Relaxed crystal structures

PbMnSBr2 (Cmcm), relaxed in r2SCAN+U+rVV10:
{"group": "Cmcm", "cell": {"a": 4.051, "b": 13.375, "c": 9.554}, "sites": [["Mn", "4a", 0, 0, 0], ["Pb", "4c", 0, 0.3017, 0.25], ["S", "4c", 0, 0.9393, 0.25], ["Br", "8f", 0, 0.6349, 0.0577]]}

PbMnSBr2 (Pnma), relaxed in r2SCAN+U+rVV10:
{"group": "Pnma", "cell": {"a": 7.777, "b": 9.55, "c": 7.062}, "sites": [["Mn", "4b", 0, 0, 0.5], ["Pb", "4c", 0.1102, 0.25, 0.0459], ["S", "4c", 0.4699, 0.25, 0.1019], ["Br", "8d", 0.3163, 0.0552, 0.6709]]}

Pb2Mn3Se3Br4 (C2/m), relaxed in r2SCAN+U+rVV10:
{"group": "C2/m", "cell": {"a": 13.354, "b": 4.063, "c": 12.02, "beta": 107.58}, "sites": [["Mn", "2a", 0, 0, 0], ["Mn", "4i", 0.1065, 0, 0.4353], ["Pb", "4i", 0.355, 0, 0.223], ["Se", "4i", 0.9998, 0, 0.2184], ["Se", "2d", 0, 0.5, 0.5], ["Br", "4i", 0.6476, 0, 0.0418], ["Br", "4i", 0.7348, 0, 0.3722]]}

Pb2CdMn2Se3Br4 (C2/m), relaxed in r2SCAN+U+rVV10:
{"group": "C2/m", "cell": {"a": 13.441, "b": 4.116, "c": 12.028, "beta": 108.2}, "sites": [["Cd", "2a", 0, 0, 0], ["Mn", "4i", 0.1061, 0, 0.4373], ["Pb", "4i", 0.3511, 0, 0.222], ["Se", "4i", 0.9955, 0, 0.2207], ["Se", "2d", 0, 0.5, 0.5], ["Br", "4i", 0.655, 0, 0.0442], ["Br", "4i", 0.7335, 0, 0.3722]]}

Pb2CdMnS2Br4 (C2/m), relaxed in r2SCAN+U+rVV10:
{"group": "C2/m", "cell": {"a": 13.487, "b": 4.113, "c": 9.555, "beta": 89.68}, "sites": [["Mn", "2a", 0, 0, 0], ["Cd", "2c", 0, 0, 0.5], ["Pb", "4i", 0.2989, 0, 0.2492], ["S", "4i", 0.9348, 0, 0.2467], ["Br", "4i", 0.6333, 0, 0.0581], ["Br", "4i", 0.6415, 0, 0.4414]]}

SrPb3Mn4S4Br8 (Pm), relaxed in r2SCAN+U+rVV10:
{"group": "Pm", "cell": {"a": 8.213, "b": 9.483, "c": 6.942, "beta": 107.2}, "sites": [["Mn", "2c", 0, 0.2478, 0], ["Mn", "2c", 0.4996, 0.249, -0.0047], ["Pb", "1a", 0.1533, 0, 0.6148], ["Sr", "1a", 0.6402, 0, 0.5571], ["S", "1a", 0.9711, 0, 0.8809], ["S", "1a", 0.4688, 0, 0.8763], ["Pb", "1b", 0.849, 0.5, 0.4052], ["Pb", "1b", 0.3543, 0.5, 0.405], ["S", "1b", 0.0335, 0.5, 0.1323], ["S", "1b", 0.5319, 0.5, 0.1262], ["Br", "2c", 0.3269, 0.1904, 0.2815], ["Br", "2c", 0.8141, 0.1898, 0.2794], ["Br", "2c", 0.1821, 0.3105, 0.7342], ["Br", "2c", 0.6856, 0.3077, 0.7335]]}

Pb2MgMn2Se3Br4 (C2/m), relaxed in r2SCAN+U+rVV10:
{"group": "C2/m", "cell": {"a": 13.368, "b": 4.05, "c": 12.063, "beta": 107.5}, "sites": [["Mg", "2a", 0, 0, 0], ["Mn", "4i", 0.1068, 0, 0.4354], ["Pb", "4i", 0.3564, 0, 0.2241], ["Se", "4i", 0.001, 0, 0.2195], ["Se", "2d", 0, 0.5, 0.5], ["Br", "4i", 0.6455, 0, 0.0405], ["Br", "4i", 0.7354, 0, 0.3726]]}

Pb2MgMnS2Br4 (P21/c), relaxed in r2SCAN+U+rVV10:
{"group": "P2_1/c", "cell": {"a": 9.592, "b": 7.065, "c": 7.714, "beta": 89.89}, "sites": [["Mn", "2c", 0, 0, 0.5], ["Mg", "2d", 0.5, 0, 0.5], ["Pb", "4e", 0.2489, 0.0476, 0.1091], ["S", "4e", 0.2493, 0.0998, 0.471], ["Br", "4e", 0.0548, 0.671, 0.3164], ["Br", "4e", 0.4467, 0.6757, 0.3141]]}

MgS (Fm-3m), relaxed in r2SCAN+U+rVV10:
{"group": "Fm-3m", "cell": {"a": 5.19}, "sites": [["Mg", "4a", 0, 0, 0], ["S", "4b", 0.5, 0.5, 0.5]]}

TlMnIBr2 (Pnma), relaxed in HSEsol:
{"group": "Pnma", "cell": {"a": 9.255, "b": 4.081, "c": 16.145}, "sites": [["Mn", "4c", 0.1558, 0.25, 0.0529], ["Tl", "4c", 0.4291, 0.25, 0.8436], ["I", "4c", 0.2819, 0.25, 0.2085], ["Br", "4c", 0.1746, 0.25, 0.5003], ["Br", "4c", 0.0288, 0.25, 0.9052]]}

TlMnBr3 (Pnma), relaxed in HSEsol:
{"group": "Pnma", "cell": {"a": 7.471, "b": 10.465, "c": 7.228}, "sites": [["Mn", "4b", 0, 0, 0.5], ["Tl", "4c", 0.0671, 0.25, 0.9799], ["Br", "4c", 0.4978, 0.25, 0.069], ["Br", "8d", 0.2961, 0.0329, 0.7023]]}

TlMnBr3 (Cmcm), relaxed in r2SCAN+U+rVV10:
{"group": "Cmcm", "cell": {"a": 3.956, "b": 13.693, "c": 10.422}, "sites": [["Mn", "4a", 0, 0, 0], ["Tl", "4c", 0, 0.2598, 0.25], ["Br", "4c", 0, 0.9482, 0.25], ["Br", "8f", 0, 0.6304, 0.0416]]}

TlPbMn2SeBr5 (Amm2), relaxed in r2SCAN+U+rVV10:
{"group": "Amm2", "cell": {"a": 10.225, "b": 4.03, "c": 13.445}, "sites": [["Mn", "4c", 0.242, 0, 0], ["Pb", "2a", 0, 0, 0.2903], ["Se", "2a", 0, 0, 0.9365], ["Tl", "2b", 0.5, 0, 0.7348], ["Br", "2b", 0.5, 0, 0.0461], ["Br", "4c", 0.2006, 0, 0.6307], ["Br", "4c", 0.2926, 0, 0.364]]}

Pb2CdMn2Se3Br4 (C2/m), relaxed in HSEsol:
{"group": "C2/m", "cell": {"a": 13.382, "b": 4.09, "c": 11.931, "beta": 108.26}, "sites": [["Cd", "2a", 0, 0, 0], ["Mn", "4i", 0.1065, 0, 0.4383], ["Pb", "4i", 0.353, 0, 0.2231], ["Se", "4i", 0.9963, 0, 0.2216], ["Se", "2d", 0, 0.5, 0.5], ["Br", "4i", 0.6539, 0, 0.0419], ["Br", "4i", 0.7334, 0, 0.3727]]}

TlPbMn2SeBr5 (Amm2), relaxed in HSEsol:
{"group": "Amm2", "cell": {"a": 10.149, "b": 3.998, "c": 13.492}, "sites": [["Mn", "4c", 0.2426, 0, 0], ["Pb", "2a", 0, 0, 0.2938], ["Se", "2a", 0, 0, 0.9376], ["Tl", "2b", 0.5, 0, 0.7318], ["Br", "2b", 0.5, 0, 0.0457], ["Br", "4c", 0.202, 0, 0.6281], ["Br", "4c", 0.2913, 0, 0.3648]]}

TlPbMn2SeBr5 (P21/m), relaxed in r2SCAN+U+rVV10:
{"group": "P2_1/m", "cell": {"a": 9.342, "b": 4.011, "c": 14.764, "beta": 90.9}, "sites": [["Mn", "2e", 0.1687, 0.25, 0.0491], ["Mn", "2e", 0.6558, 0.25, 0.4396], ["Pb", "2e", 0.4603, 0.25, 0.8634], ["Tl", "2e", 0.9553, 0.25, 0.6736], ["Br", "2e", 0.2999, 0.25, 0.2076], ["Br", "2e", 0.7697, 0.25, 0.2801], ["Br", "2e", 0.1719, 0.25, 0.4978], ["Se", "2e", 0.6673, 0.25, 1.0115], ["Br", "2e", 0.0126, 0.25, 0.8941], ["Br", "2e", 0.5294, 0.25, 0.6053]]}

TlPbMn2SeBr5 (P21/m), relaxed in r2SCAN+U+rVV10:
{"group": "P2_1/m", "cell": {"a": 9.187, "b": 4.026, "c": 15, "beta": 90.4}, "sites": [["Mn", "2e", 0.1652, 0.25, 0.0563], ["Mn", "2e", 0.6671, 0.25, 0.4399], ["Pb", "2e", 0.5013, 0.25, 0.8222], ["Tl", "2e", 0.9388, 0.25, 0.6799], ["Se", "2e", 0.2899, 0.25, 0.2102], ["Br", "2e", 0.7683, 0.25, 0.2807], ["Br", "2e", 0.1684, 0.25, 0.4978], ["Br", "2e", 0.6641, 0.25, 0.0101], ["Br", "2e", 0.0239, 0.25, 0.8976], ["Br", "2e", 0.5264, 0.25, 0.6031]]}
